Relaxed surfaces of Sc10Nb6C15 (Im-3m)

Miller indices refer to the conventional cell with roughly a = 9.1 Å. A slab's termination, or an adsorbate's site, needn't be the most stable one. Unless it was free, the lattice is the bulk crystal's, which may come from another functional.

A (100) slab (45 C, 18 Nb and 30 Sc atoms), relaxed in r2SCAN with the first 31 atoms held:
93
Lattice="9.1403 0 0 0 9.1403 0 0 0 26.4051" pbc="T T F"
Sc 4.57 4.57 12.02
C 2.329 0 12.144
Nb 4.57 0 12.1
C 6.811 0 12.144
C 4.57 2.241 12.056
C 0 2.329 12.144
Sc 2.285 2.285 12.1
Sc 6.855 2.285 12.1
Nb 0 4.57 12.1
C 2.241 4.57 12.056
C 6.899 4.57 12.056
C 0 6.811 12.144
Sc 2.285 6.855 12.1
C 4.57 6.899 12.056
Sc 6.855 6.855 12.1
Sc 0 0 12.18
C 0 0 14.385
Nb 2.285 0 14.385
C 4.57 0 14.385
Nb 6.855 0 14.385
C 2.241 2.241 14.385
Sc 4.57 2.205 14.385
C 6.899 2.241 14.385
Nb 0 2.285 14.385
C 0 4.57 14.385
Sc 2.205 4.57 14.385
Sc 6.935 4.57 14.385
Nb 0 6.855 14.385
C 2.241 6.899 14.385
Sc 4.57 6.935 14.385
C 6.899 6.899 14.385
Sc 0 0 7.316
C 2.355 0 7.527
C 6.786 0 7.527
Sc 2.285 2.285 7.532
Sc 6.855 2.285 7.532
C 0 2.355 7.527
Sc 4.57 4.57 7.522
C 0 6.786 7.527
Sc 2.285 6.855 7.532
Sc 6.855 6.855 7.532
C 4.57 2.215 7.613
C 2.215 4.57 7.613
C 6.926 4.57 7.613
C 4.57 6.926 7.613
Nb 4.57 0 7.702
Nb 0 4.57 7.702
Sc 2.327 0 9.818
C 4.57 0 9.803
Sc 6.813 0 9.818
Sc 0 2.327 9.818
C 2.339 2.339 9.815
Nb 4.57 2.314 9.812
C 6.802 2.339 9.815
C 0 4.57 9.803
Nb 2.314 4.57 9.812
C 4.57 4.57 9.788
Nb 6.826 4.57 9.812
Sc 0 6.813 9.818
C 2.339 6.802 9.815
Nb 4.57 6.826 9.812
C 6.802 6.802 9.815
Sc 0 0 16.61
Nb 4.57 0 16.65
Nb 0 4.57 16.65
Sc 4.57 4.57 16.623
C 2.319 0 16.653
C 6.822 0 16.653
C 4.57 2.239 16.743
C 0 2.319 16.653
Sc 2.261 2.261 16.658
Sc 6.879 2.261 16.658
C 2.239 4.57 16.743
C 6.901 4.57 16.743
C 0 6.822 16.653
Sc 2.261 6.879 16.658
C 4.57 6.901 16.743
Sc 6.879 6.879 16.658
Nb 4.57 2.332 18.781
Nb 2.332 4.57 18.781
Nb 6.808 4.57 18.781
Nb 4.57 6.808 18.781
C 4.57 0 18.865
C 0 4.57 18.865
C 4.57 4.57 18.878
Sc 2.431 0 18.957
Sc 6.709 0 18.957
Sc 0 2.431 18.957
C 2.37 2.37 19.045
C 6.77 2.37 19.045
Sc 0 6.709 18.957
C 2.37 6.77 19.045
C 6.77 6.77 19.045
